Relaxed structures from a DFT study of interstitial H near the interface of Hf0.5Zr0.5O2/SiO2 on Si(001)

They can include metastable forms and reference structures, such as a clean host or a free molecule. Learned potentials proposed many of the starting structures, and made any amorphous part.

A periodic cell (H5Hf17O130Si122Zr16, charge +1), relaxed in r2SCAN:
290
Lattice="10.8885 0 0 0 10.8885 0 1.0861 -0.355 38.0228" pbc="T T T"
O 2.862 2.723 0.119
O 8.32 8.106 0.171
Si 4.04 3.847 0.302
Si 9.46 9.265 0.26
Si 1.6 1.73 0.427
Si 2.008 7.055 0.39
Si 4.107 9.387 0.421
Si 7.206 6.967 0.505
Si 7.516 1.813 0.625
Si 9.186 3.584 0.62
Si 0.244 8.154 1.548
Si 2.834 0.051 1.621
Si 8.494 0.014 1.726
Si 5.673 2.789 1.686
Si 3.035 5.464 1.725
Si 5.639 8.197 1.744
Si 8.316 5.392 1.811
Si 0.113 2.77 1.858
Si 4.271 1.378 2.994
Si 9.791 6.802 3.009
Si 1.534 9.536 3.007
Si 1.568 4.162 3.08
Si 4.35 6.807 3.134
Si 7.039 9.572 3.055
Si 9.795 1.298 3.201
Si 6.934 4.115 3.179
Si 5.636 0.029 4.394
Si 2.932 2.744 4.39
Si 8.358 2.709 4.449
Si 0.222 5.496 4.449
Si 2.918 8.193 4.392
Si 8.409 8.172 4.381
Si 5.651 5.478 4.55
Si 0.266 10.843 4.505
Si 1.612 1.379 5.803
Si 6.988 1.368 5.792
Si 4.257 4.088 5.813
Si 9.741 4.097 5.785
Si 7.064 6.845 5.819
Si 1.576 6.852 5.792
Si 4.29 9.546 5.773
Si 9.741 9.505 5.806
Si 8.368 0.004 7.125
Si 0.22 2.736 7.145
Si 5.644 2.736 7.148
Si 2.916 5.478 7.146
Si 2.959 0.024 7.171
Si 8.4 5.456 7.174
Si 0.212 8.166 7.173
Si 5.668 8.199 7.151
Si 4.322 1.387 8.536
Si 9.722 1.369 8.489
Si 1.568 4.123 8.505
Si 7.005 4.09 8.509
Si 4.3 6.816 8.505
Si 9.751 6.815 8.549
Si 1.576 9.536 8.511
Si 7.034 9.556 8.518
Si 11.063 -0.013 9.842
Si 2.962 2.792 9.85
Si 5.701 0.035 9.883
Si 8.354 2.716 9.865
Si 5.655 5.454 9.874
Si 11.105 5.452 9.899
Si 2.956 8.188 9.869
Si 8.375 8.186 9.891
Si 1.568 1.389 11.088
Si 9.689 4.093 11.21
Si 1.591 6.83 11.233
Si 6.996 6.825 11.236
Si 4.359 9.545 11.21
Si 7.034 1.369 11.302
Si 4.324 4.113 11.287
Si 9.712 9.546 11.283
Si 2.973 0.094 12.417
Si 11.066 2.665 12.447
Si 2.972 5.524 12.618
Si 8.347 5.472 12.591
Si 5.686 8.193 12.644
Si 11.117 8.185 12.596
Si 8.337 -0.027 12.714
Si 5.686 2.739 12.674
Si 1.536 4.05 13.724
Si 1.675 9.619 13.766
Si 4.288 1.319 13.946
Si 9.793 1.337 13.948
Si 7.021 4.133 14.046
Si 9.739 6.827 13.95
Si 4.26 6.929 14.06
Si 7.006 9.494 14.17
Si 2.633 2.526 15.076
Si 10.948 5.195 15.088
Si 0.568 0.199 15.185
Si 8.739 2.986 15.206
Si 3.286 8.78 15.238
Si 5.857 5.78 15.324
Si 5.099 10.409 15.261
Si 8.243 7.861 15.473
O 1.578 1.405 15.638
O 9.857 4.097 15.709
O 7.066 6.776 15.793
H 0.855 5.825 16.166
O 3.076 3.347 16.412
O 8.181 2.217 16.54
O 11.208 10.262 16.589
H 5.373 -0.045 16.662
O 5.109 5.427 16.734
O 2.495 8.652 16.707
O 8.911 8.126 16.965
Si 1.292 9.367 17.549
O 6.487 3.593 17.935
Si 7.865 2.751 18.03
Si 2.599 3.4 17.953
O 10.028 5.935 17.986
O 1.073 3.993 18.073
Si 5.307 4.679 18.137
Si 9.788 7.527 18.197
O 11.228 8.261 18.251
O 9.232 3.496 18.539
O 2.679 1.915 18.569
Si 10.511 4.521 18.629
O 3.826 4.227 18.655
O 1.978 10.265 18.714
O 7.456 1.54 18.995
O 5.919 5.62 19.315
Si 2.072 0.776 19.517
O 9.008 7.75 19.64
O 0.57 1.288 19.897
O 6.656 10.113 19.997
O 10.756 4.791 20.206
Si 7.533 0.58 20.271
O 9.125 0.268 20.462
Si 6.374 5.236 20.818
O 2.94 0.615 20.874
Si 10.393 1.047 21.058
O 7.833 4.611 21.099
Si 9.212 8.026 21.226
Hf 6.004 8.831 21.315
O 5.305 4.178 21.47
O 6.351 6.701 21.538
O 10.392 8.991 21.569
O 7.086 1.246 21.669
O 3.28 5.782 21.708
Zr 9.742 4.5 21.803
O 10.035 2.433 21.901
O 4.154 8.267 21.959
O 7.866 8.607 22.045
O 9.363 6.636 22.114
O 2.86 3.172 22.189
Si 3.911 4.384 22.224
O 1.557 7.697 22.196
O 11.052 0.312 22.354
Si 3.028 7.201 22.42
O 5.424 10.296 22.601
Hf 3.149 1.068 22.771
Zr 0.696 9.254 23.136
O 11.314 4.823 23.164
O 2.592 10.004 23.311
Zr 7.593 6.654 23.352
Hf 6.594 0.88 23.55
O 4.896 1.954 23.599
O 1.608 1.84 23.764
O 3.861 4.601 23.891
O 6.471 5.024 23.875
Hf 10.444 1.576 23.951
O 8.422 1.998 24.034
O 8.87 4.893 23.97
O 3.344 7.208 24.097
O 5.884 7.624 24.109
Hf 1.86 3.85 24.192
Zr 4.449 9.216 24.155
O 11.482 7.864 24.722
O 10.634 -0.223 24.784
Zr 10.445 6.051 24.755
O 8.728 7.484 24.831
O 6.266 10.173 24.916
Hf 5.039 5.944 25.029
O 3.73 0.339 25.136
Zr 7.537 3.638 25.071
O 10.996 3.098 25.286
O 1.399 5.494 25.497
O 6.587 1.703 25.573
Zr 4.543 2.23 25.753
O 2.705 3.039 25.94
O 5.598 4.048 26.005
Hf 2.155 7.336 26.056
O 3.717 8.775 26.086
O 6.71 6.302 26.379
O 9.792 6.015 26.649
O 3.771 6.054 26.572
O 8.639 9.768 26.579
Zr 6.844 -0.222 26.787
Hf 8.31 7.607 26.824
Hf 10.548 10.455 26.822
O 1.471 0.806 26.927
O 1.282 9.144 26.934
O 7.999 3.753 26.997
Zr 3.041 10.486 26.965
O 9.943 1.487 27.11
Hf 0.934 2.745 27.168
O 4.729 0.917 27.416
O 6.517 8.834 27.629
Zr 6.498 4.959 27.944
O 1.872 6.878 28.097
O 9.968 7.946 28.094
O 7.294 1.161 28.248
O 10.405 3.933 28.268
Hf 8.898 2.515 28.448
O 2.252 3.764 28.375
O 4.917 3.682 28.552
Zr 3.347 5.493 28.558
O 8.04 6.184 28.614
Hf 9.978 5.885 28.785
O 5.206 6.432 28.929
O 10.613 10.359 28.933
O 2.78 9.71 28.971
Zr 11.709 8.529 29.056
Zr 5.6 1.877 29.251
O 0.897 1.876 29.447
O 7.314 3.501 29.512
Hf 5.776 8.352 29.46
O 5.426 10.499 29.757
O 3.73 1.513 29.966
O 11.074 6.929 30.193
Hf 2.352 2.975 30.261
O 9.23 1.875 30.379
O 2.856 5.11 30.445
O 7.385 8.21 30.457
Hf 3.611 10.369 30.608
Zr 10.901 0.503 30.66
O 9.549 4.667 30.823
O 4.425 8.484 30.984
O 11.754 9.366 30.99
O 5.891 2.434 31.402
Zr 7.957 3.325 31.432
O 1.984 0.846 31.68
O 1.047 3.644 31.741
Si 10.586 4.475 32.046
Si 7.738 8.332 32.021
O 3.516 3.39 32.11
O 7.056 4.945 32.158
Hf 11.175 7.836 32.225
O 2.387 7.215 32.341
O 9.18 7.736 32.272
H 6.86 1.281 32.408
O 7.596 9.887 32.446
O 9.995 0.197 32.497
Si 4.805 2.616 32.622
Zr 2.51 5.177 32.568
O 7.743 1.536 32.721
O 11.23 5.782 32.721
O 3.223 9.838 32.79
O 6.506 7.585 32.853
O 4.26 1.126 32.999
O 4.721 5.945 33.043
Hf 4.052 7.955 33.046
Si 8.55 0.106 33.133
Si 2.746 0.469 33.088
O 9.729 3.552 33.126
Si 6.362 5.941 33.205
O 5.44 3.322 33.943
O 11.143 8.723 33.997
O 1.918 0.773 34.401
O 2.443 5.208 34.522
O 7.176 5.815 34.603
O 8.289 0.02 34.724
Si 9.974 3.421 34.806
O 3.407 7.627 34.895
O 11.499 2.874 35.133
O 8.766 2.48 35.283
O 9.622 4.896 35.34
O 9.24 7.455 35.316
O 3.48 2.542 35.396
Si 10.732 8.141 35.444
Si 1.95 1.95 35.534
Si 5.107 2.791 35.478
Si 2.437 6.471 35.544
O 6.193 1.547 35.574
Si 8.478 6.048 35.571
Si 7.801 1.235 35.697
O 11.809 6.984 35.783
O 5.462 3.791 36.706
O 10.797 9.228 36.674
O 1.864 1.272 36.995
O 2.86 5.909 37.001
O 7.872 5.977 37.069
O 8.141 0.823 37.193
H 5.838 9.604 37.228
H 10.721 3.627 37.29
O 4.112 7.897 37.956

A periodic cell (H5Hf17O130Si122Zr16, charge -1), relaxed in r2SCAN:
290
Lattice="10.8885 0 0 0 10.8885 0 1.0861 -0.355 38.0228" pbc="T T T"
O 2.862 2.715 0.205
O 8.347 8.13 0.245
Si 4.04 3.845 0.308
Si 9.507 9.27 0.279
Si 1.597 1.711 0.42
Si 2.037 7.034 0.37
Si 4.13 9.388 0.436
Si 7.238 6.977 0.526
Si 7.529 1.794 0.566
Si 9.199 3.579 0.617
Si 2.842 0.044 1.63
Si 0.274 8.131 1.552
Si 8.509 0.021 1.721
Si 5.693 2.772 1.664
Si 3.044 5.455 1.739
Si 8.331 5.379 1.824
Si 5.655 8.192 1.763
Si 0.114 2.754 1.863
Si 4.29 1.37 2.989
Si 9.81 6.788 3.015
Si 1.551 9.518 3.014
Si 1.573 4.149 3.082
Si 4.358 6.799 3.143
Si 7.058 9.574 3.058
Si 9.797 1.293 3.21
Si 6.941 4.094 3.174
Si 5.646 0.02 4.399
Si 2.943 2.731 4.388
Si 2.93 8.181 4.406
Si 8.423 8.162 4.381
Si 8.362 2.7 4.46
Si 0.231 5.479 4.459
Si 5.658 5.459 4.548
Si 0.271 10.827 4.503
Si 1.62 1.364 5.801
Si 6.993 1.356 5.801
Si 4.262 4.074 5.817
Si 9.746 4.084 5.795
Si 1.583 6.836 5.801
Si 7.072 6.83 5.817
Si 4.301 9.536 5.781
Si 9.749 9.492 5.812
Si 8.373 -0.012 7.132
Si 0.226 2.717 7.149
Si 2.962 0.01 7.176
Si 5.646 2.722 7.156
Si 8.403 5.442 7.181
Si 2.921 5.462 7.155
Si 0.217 8.15 7.181
Si 5.675 8.181 7.155
Si 4.322 1.372 8.543
Si 9.726 1.352 8.496
Si 1.57 4.105 8.512
Si 7.007 4.075 8.517
Si 4.305 6.8 8.512
Si 1.579 9.521 8.517
Si 7.037 9.538 8.524
Si 9.753 6.8 8.557
Si 5.7 0.016 9.888
Si 11.064 -0.031 9.851
Si 8.354 2.697 9.871
Si 2.96 2.774 9.86
Si 5.655 5.436 9.884
Si 11.103 5.432 9.906
Si 2.957 8.17 9.876
Si 8.374 8.167 9.9
Si 1.566 1.371 11.099
Si 9.687 4.074 11.22
Si 1.589 6.81 11.239
Si 6.995 6.806 11.247
Si 4.357 9.528 11.218
Si 7.031 1.35 11.309
Si 4.322 4.095 11.297
Si 9.711 9.527 11.291
Si 2.97 0.075 12.428
Si 11.061 2.644 12.461
Si 8.34 5.448 12.603
Si 2.966 5.504 12.629
Si 11.113 8.161 12.603
Si 8.331 -0.049 12.72
Si 5.681 2.718 12.685
Si 5.681 8.173 12.652
Si 1.53 4.031 13.738
Si 1.669 9.596 13.772
Si 4.281 1.301 13.96
Si 9.782 1.315 13.958
Si 9.733 6.803 13.958
Si 7.011 4.111 14.062
Si 4.253 6.913 14.068
Si 6.999 9.472 14.178
Si 2.622 2.506 15.094
Si 10.939 5.172 15.103
Si 0.555 0.17 15.192
Si 8.724 2.956 15.225
Si 5.839 5.759 15.341
Si 3.275 8.761 15.251
Si 5.093 10.389 15.271
Si 8.236 7.837 15.481
O 1.566 1.376 15.63
O 9.847 4.07 15.702
O 7.055 6.754 15.79
H 0.848 5.803 16.177
O 3.047 3.318 16.433
O 8.168 2.182 16.55
O 11.196 10.233 16.589
H 5.372 -0.067 16.671
O 5.076 5.421 16.739
O 2.481 8.633 16.711
O 8.909 8.107 16.958
Si 1.279 9.348 17.569
O 6.468 3.587 17.882
Si 7.836 2.732 18.042
Si 2.569 3.373 17.982
O 10.009 5.912 17.976
O 1.047 3.976 18.081
Si 5.288 4.663 18.147
Si 9.77 7.501 18.21
O 11.215 8.231 18.245
O 9.209 3.477 18.524
O 2.643 1.89 18.591
O 3.807 4.203 18.655
Si 10.484 4.505 18.658
O 1.968 10.25 18.715
O 7.388 1.536 19.002
O 5.907 5.596 19.311
Si 2.052 0.749 19.561
O 8.971 7.736 19.622
O 11.432 1.24 19.92
O 6.609 10.095 19.989
O 10.723 4.783 20.218
Si 7.489 0.557 20.278
O 9.088 0.26 20.413
Si 6.361 5.225 20.829
O 2.924 0.583 20.898
Si 10.34 1.023 21.071
O 7.811 4.571 21.063
Si 9.181 8.014 21.219
Hf 5.97 8.827 21.346
O 5.277 4.175 21.462
O 6.354 6.699 21.521
O 10.388 8.959 21.514
O 7.065 1.216 21.676
O 3.25 5.761 21.695
Zr 9.706 4.479 21.84
O 9.996 2.423 21.878
O 4.114 8.244 21.887
O 7.855 8.621 22.042
O 9.312 6.619 22.086
O 2.852 3.147 22.189
Si 3.886 4.371 22.232
O 1.52 7.667 22.178
O 10.943 0.273 22.376
Si 2.998 7.188 22.401
O 5.376 10.293 22.609
Hf 3.131 1.045 22.822
Zr 11.54 9.218 23.136
O 11.286 4.802 23.158
O 2.534 9.962 23.275
Zr 7.574 6.663 23.378
Hf 6.573 0.868 23.579
O 4.885 1.958 23.59
O 1.556 1.824 23.732
O 6.444 5.03 23.846
O 3.829 4.602 23.888
Hf 10.405 1.549 23.989
O 8.397 1.991 24.021
O 8.843 4.886 23.951
O 3.326 7.215 24.069
O 5.856 7.639 24.078
Hf 1.83 3.833 24.202
Zr 4.394 9.218 24.164
O 11.451 7.833 24.704
Zr 10.413 6.019 24.789
O 8.722 7.478 24.829
O 10.61 10.649 24.809
O 6.211 10.174 24.93
O 3.653 0.336 25.048
Hf 5.022 5.944 25.027
Zr 7.491 3.634 25.082
O 10.968 3.092 25.286
O 1.387 5.48 25.487
O 6.564 1.709 25.554
Zr 4.517 2.213 25.744
O 2.677 3.014 25.925
O 5.548 4.038 25.978
Hf 2.116 7.333 26.065
O 3.677 8.783 26.076
O 6.708 6.257 26.339
O 3.746 6.08 26.549
O 8.598 9.767 26.576
O 9.778 5.994 26.661
Hf 8.289 7.591 26.845
Zr 6.77 10.614 26.833
O 1.438 0.803 26.939
O 1.227 9.137 26.912
Hf 10.488 10.458 26.867
O 7.964 3.745 26.98
Zr 2.99 10.484 26.977
O 9.918 1.493 27.134
Hf 0.884 2.742 27.202
O 4.719 0.843 27.309
O 6.533 8.738 27.6
Zr 6.467 4.921 27.961
O 1.823 6.86 28.075
O 9.931 7.937 28.098
O 7.289 1.135 28.212
O 10.364 3.938 28.244
O 2.22 3.753 28.364
Hf 8.858 2.514 28.505
O 4.864 3.677 28.536
Zr 3.328 5.466 28.534
O 8.011 6.184 28.612
Hf 9.946 5.87 28.839
O 5.187 6.398 28.904
O 2.725 9.652 28.926
O 10.583 10.349 28.96
Zr 11.686 8.535 29.06
Zr 5.585 1.81 29.241
O 0.852 1.908 29.465
O 7.261 3.524 29.491
Hf 5.781 8.311 29.459
O 5.348 10.385 29.549
O 3.631 1.421 29.754
O 11.041 6.973 30.212
Hf 2.376 2.943 30.256
O 9.192 1.861 30.367
O 2.795 5.168 30.402
O 7.384 8.251 30.477
Hf 3.578 10.35 30.551
Zr 10.871 0.535 30.7
O 9.631 4.627 30.789
O 4.423 8.474 30.961
O 0.95 9.396 30.994
O 5.85 1.913 31.195
Zr 7.815 3.391 31.507
O 2.052 0.906 31.666
O 1.128 3.655 31.785
O 3.669 3.428 31.948
H 5.963 3.879 31.962
Si 10.637 4.483 32.042
Si 7.756 8.575 32.015
O 7.468 5.32 32.184
Hf 11.211 7.874 32.23
O 9.235 8.058 32.287
O 7.521 10.152 32.272
O 2.457 7.234 32.361
O 9.923 0.303 32.47
Si 5.058 2.717 32.492
Zr 2.614 5.176 32.512
O 11.276 5.825 32.674
O 7.801 1.904 32.829
O 3.353 9.94 32.765
O 6.588 7.811 32.938
Si 8.406 0.417 33.014
O 4.891 6.054 32.976
Hf 4.113 8.015 33.037
Si 2.875 0.59 33.07
O 4.311 1.317 33.087
O 9.834 3.62 33.187
Si 6.533 6.133 33.187
O 5.42 3.396 34.001
O 11.277 8.722 34.035
O 1.974 0.816 34.375
O 2.521 5.231 34.485
O 8.207 0.126 34.62
O 7.207 5.96 34.665
Si 10.012 3.462 34.83
O 3.48 7.649 34.908
O 11.525 2.893 35.212
O 8.819 2.542 35.395
O 9.665 4.937 35.396
O 9.33 7.495 35.374
Si 1.971 1.953 35.537
O 3.473 2.585 35.514
Si 5.099 2.839 35.477
Si 2.515 6.477 35.515
Si 10.832 8.15 35.46
Si 8.534 6.1 35.589
Si 7.803 1.293 35.66
O 6.198 1.622 35.675
O 11.895 6.989 35.839
O 10.876 9.228 36.716
O 5.433 3.833 36.751
O 1.875 1.232 37.003
O 2.937 5.895 36.984
O 7.921 6.011 37.098
O 8.175 0.788 37.151
H 10.786 3.67 37.326
H 5.869 9.609 37.255
O 4.135 7.896 37.991

A periodic cell (H5Hf17O130Si122Zr16, charge -1), relaxed in r2SCAN:
290
Lattice="10.8885 0 0 0 10.8885 0 1.0861 -0.355 38.0228" pbc="T T T"
O 2.838 2.729 0.15
O 8.316 8.112 0.222
Si 4.025 3.85 0.252
Si 2.023 7.072 0.335
Si 9.462 9.266 0.259
Si 1.578 1.726 0.403
Si 4.125 9.416 0.424
Si 7.203 6.961 0.492
Si 7.521 1.798 0.551
Si 9.188 3.584 0.595
Si 0.254 8.149 1.526
Si 2.829 0.064 1.616
Si 5.676 2.784 1.628
Si 8.491 0.024 1.711
Si 3.031 5.472 1.686
Si 5.641 8.198 1.741
Si 0.102 2.767 1.849
Si 8.315 5.384 1.799
Si 4.278 1.39 2.97
Si 9.796 6.799 2.99
Si 1.535 9.532 2.992
Si 7.042 9.578 3.044
Si 6.927 4.1 3.149
Si 1.569 4.167 3.053
Si 4.341 6.804 3.115
Si 9.786 1.299 3.193
Si 5.635 0.034 4.38
Si 8.35 2.709 4.44
Si 2.936 2.752 4.369
Si 0.224 5.494 4.434
Si 2.917 8.191 4.382
Si 8.415 8.172 4.365
Si 5.648 5.471 4.524
Si 0.263 10.841 4.49
Si 1.614 1.381 5.783
Si 6.984 1.367 5.786
Si 4.256 4.09 5.803
Si 9.739 4.098 5.772
Si 1.573 6.85 5.783
Si 7.063 6.841 5.798
Si 4.29 9.548 5.761
Si 9.741 9.504 5.797
Si 8.367 0.002 7.119
Si 0.22 2.735 7.133
Si 5.641 2.738 7.142
Si 2.916 5.479 7.14
Si 5.669 8.197 7.137
Si 2.958 0.026 7.16
Si 8.399 5.457 7.163
Si 0.211 8.166 7.167
Si 4.319 1.388 8.531
Si 9.723 1.369 8.482
Si 1.567 4.122 8.499
Si 7.006 4.091 8.503
Si 4.301 6.818 8.498
Si 9.749 6.815 8.544
Si 1.576 9.538 8.504
Si 7.033 9.553 8.512
Si 11.064 -0.011 9.839
Si 2.959 2.792 9.85
Si 5.699 0.035 9.879
Si 8.356 2.716 9.861
Si 5.655 5.455 9.871
Si 11.103 5.45 9.896
Si 2.958 8.19 9.864
Si 8.374 8.184 9.891
Si 1.565 1.389 11.092
Si 9.69 4.091 11.214
Si 1.592 6.831 11.229
Si 6.995 6.822 11.24
Si 4.358 9.547 11.21
Si 7.035 1.37 11.3
Si 4.324 4.116 11.287
Si 9.714 9.546 11.281
Si 2.97 0.094 12.422
Si 11.067 2.665 12.459
Si 2.972 5.528 12.622
Si 8.343 5.465 12.598
Si 5.686 8.195 12.645
Si 11.119 8.183 12.596
Si 8.339 -0.026 12.713
Si 5.687 2.741 12.676
Si 1.539 4.054 13.733
Si 1.673 9.618 13.774
Si 4.287 1.324 13.948
Si 9.74 6.824 13.949
Si 9.788 1.335 13.959
Si 7.017 4.129 14.063
Si 4.26 6.938 14.067
Si 7.011 9.492 14.171
Si 2.638 2.533 15.093
Si 10.946 5.195 15.096
Si 0.565 0.196 15.197
Si 8.731 2.974 15.234
Si 5.852 5.785 15.337
Si 3.288 8.793 15.253
Si 5.106 10.416 15.26
Si 8.254 7.861 15.481
O 1.577 1.407 15.621
O 9.853 4.095 15.697
O 7.072 6.779 15.782
H 0.853 5.83 16.168
O 3.073 3.336 16.433
O 8.192 2.201 16.567
O 11.219 10.275 16.603
H 5.386 -0.035 16.657
O 5.092 5.452 16.736
O 2.51 8.688 16.722
O 8.932 8.131 16.954
Si 1.306 9.396 17.586
O 6.494 3.622 17.869
Si 2.598 3.404 17.985
O 10.037 5.949 17.984
Si 7.858 2.767 18.056
O 1.074 4.007 18.07
Si 5.317 4.699 18.146
Si 9.798 7.539 18.214
O 11.244 8.268 18.244
O 9.235 3.515 18.526
O 2.676 1.927 18.608
O 3.834 4.24 18.652
Si 10.515 4.538 18.658
O 1.986 10.295 18.741
O 7.403 1.593 19.04
O 5.949 5.634 19.298
Si 2.081 0.796 19.59
O 9.01 7.792 19.628
O 0.569 1.298 19.928
O 6.625 10.15 20.036
O 10.768 4.811 20.216
Si 7.508 0.613 20.319
O 9.111 0.321 20.436
Si 6.398 5.288 20.825
O 2.946 0.638 20.934
Si 10.371 1.079 21.084
O 7.85 4.634 21.069
Si 9.222 8.076 21.225
O 5.302 4.244 21.448
Hf 5.988 8.896 21.407
O 6.394 6.77 21.498
O 10.426 9.023 21.525
O 7.085 1.258 21.722
O 3.264 5.824 21.683
Zr 9.752 4.536 21.844
O 4.129 8.3 21.843
O 10.026 2.474 21.903
O 9.365 6.675 22.085
O 7.898 8.672 22.061
O 2.897 3.195 22.207
Si 3.912 4.439 22.222
O 1.553 7.738 22.194
O 10.992 0.333 22.38
Si 3.032 7.253 22.396
O 5.329 10.388 22.65
Hf 3.223 1.106 22.858
O 11.334 4.829 23.173
Zr 0.692 9.286 23.151
Zr 7.62 6.73 23.365
O 2.584 10.033 23.359
Hf 6.563 0.919 23.628
O 4.927 2.043 23.663
O 1.615 1.848 23.758
O 6.482 5.108 23.786
O 3.85 4.7 23.867
O 8.883 4.922 23.944
Hf 10.449 1.602 23.995
O 8.415 2.027 24.04
O 5.888 7.707 24.045
O 3.362 7.29 24.074
Hf 1.9 3.852 24.217
Zr 4.422 9.3 24.244
O 11.495 7.871 24.718
O 10.637 -0.211 24.779
Zr 10.462 6.046 24.79
O 8.772 7.493 24.84
O 6.308 10.169 24.924
Zr 7.518 3.673 25.008
Hf 5.055 5.999 24.99
O 3.789 0.371 25.188
O 11.028 3.127 25.298
O 1.434 5.511 25.501
O 6.59 1.7 25.637
O 2.74 3.049 25.941
O 5.616 4.093 25.87
Zr 4.602 2.248 26.032
Hf 2.163 7.352 26.054
O 3.729 8.779 26.143
O 6.754 6.258 26.303
O 3.792 6.069 26.547
O 8.663 9.721 26.601
O 9.833 6.01 26.668
Hf 10.544 10.475 26.831
Zr 6.832 10.588 26.834
O 1.507 0.807 26.911
O 8.032 3.731 26.918
Hf 8.331 7.569 26.852
O 1.264 9.128 26.957
O 9.966 1.509 27.071
Zr 3.027 10.447 27.098
Hf 0.957 2.737 27.209
O 4.825 0.673 27.482
O 6.541 8.707 27.603
Zr 6.49 4.846 27.851
O 5.011 3.263 28.118
O 1.888 6.901 28.099
O 7.391 1.061 28.247
O 9.931 7.892 28.185
O 10.414 3.941 28.267
Hf 8.899 2.517 28.433
O 2.313 3.744 28.388
Zr 3.284 5.519 28.549
O 8.002 6.119 28.565
Hf 9.943 5.856 28.868
O 5.235 6.221 28.863
O 10.59 10.365 28.884
Zr 11.681 8.541 29.091
O 2.743 9.775 29.064
Zr 5.687 1.735 29.279
O 0.901 1.884 29.369
Hf 5.806 8.176 29.431
O 7.257 3.428 29.451
O 5.559 10.328 29.747
O 3.779 1.419 29.982
O 11.131 6.879 30.212
O 9.234 1.898 30.341
Hf 2.372 2.882 30.292
O 3.047 5.003 30.441
O 7.386 8.078 30.47
Zr 10.855 0.518 30.653
O 4.252 8.218 30.714
Hf 3.832 10.27 30.722
O 9.503 4.694 30.815
O 11.546 9.373 30.977
O 5.807 2.46 31.323
Zr 7.886 3.234 31.482
O 1.036 3.751 31.624
O 1.819 0.992 31.663
Si 10.563 4.522 32.018
Si 7.765 8.353 32.016
O 3.441 3.304 32.198
O 7.061 4.923 32.187
O 2.375 7.206 32.296
O 9.19 7.719 32.303
Hf 11.19 7.846 32.251
O 7.662 9.929 32.301
H 5.077 9.64 32.372
O 9.966 0.275 32.465
Zr 2.526 5.205 32.518
Si 4.761 2.487 32.576
O 7.766 1.69 32.72
O 2.819 9.757 32.657
O 11.212 5.794 32.757
O 4.142 0.985 32.865
O 6.535 7.6 32.861
Hf 4.118 8.041 32.936
Si 8.457 0.262 33.011
Si 2.573 0.424 33
O 4.736 5.978 33.014
O 9.772 3.573 33.124
Si 6.371 5.959 33.185
O 5.405 3.184 33.907
O 11.135 8.758 34.018
O 1.869 0.748 34.391
O 2.483 5.232 34.494
O 8.229 0.039 34.627
O 7.176 5.829 34.61
Si 9.975 3.422 34.777
O 3.46 7.69 34.83
O 11.496 2.875 35.158
O 8.78 2.49 35.317
O 3.467 2.479 35.422
Si 5.09 2.741 35.447
O 9.625 4.886 35.362
O 9.269 7.444 35.369
Si 10.755 8.145 35.441
Si 1.927 1.92 35.507
Si 2.503 6.527 35.461
Si 7.806 1.223 35.634
Si 8.484 6.041 35.555
O 6.19 1.536 35.656
O 11.873 7.028 35.787
O 5.414 3.786 36.669
O 10.799 9.228 36.694
O 2.928 5.958 36.94
O 1.84 1.252 36.993
O 8.187 0.775 37.137
O 7.873 5.975 37.07
H 5.872 9.642 37.249
H 10.769 3.662 37.296
O 4.123 7.937 37.972
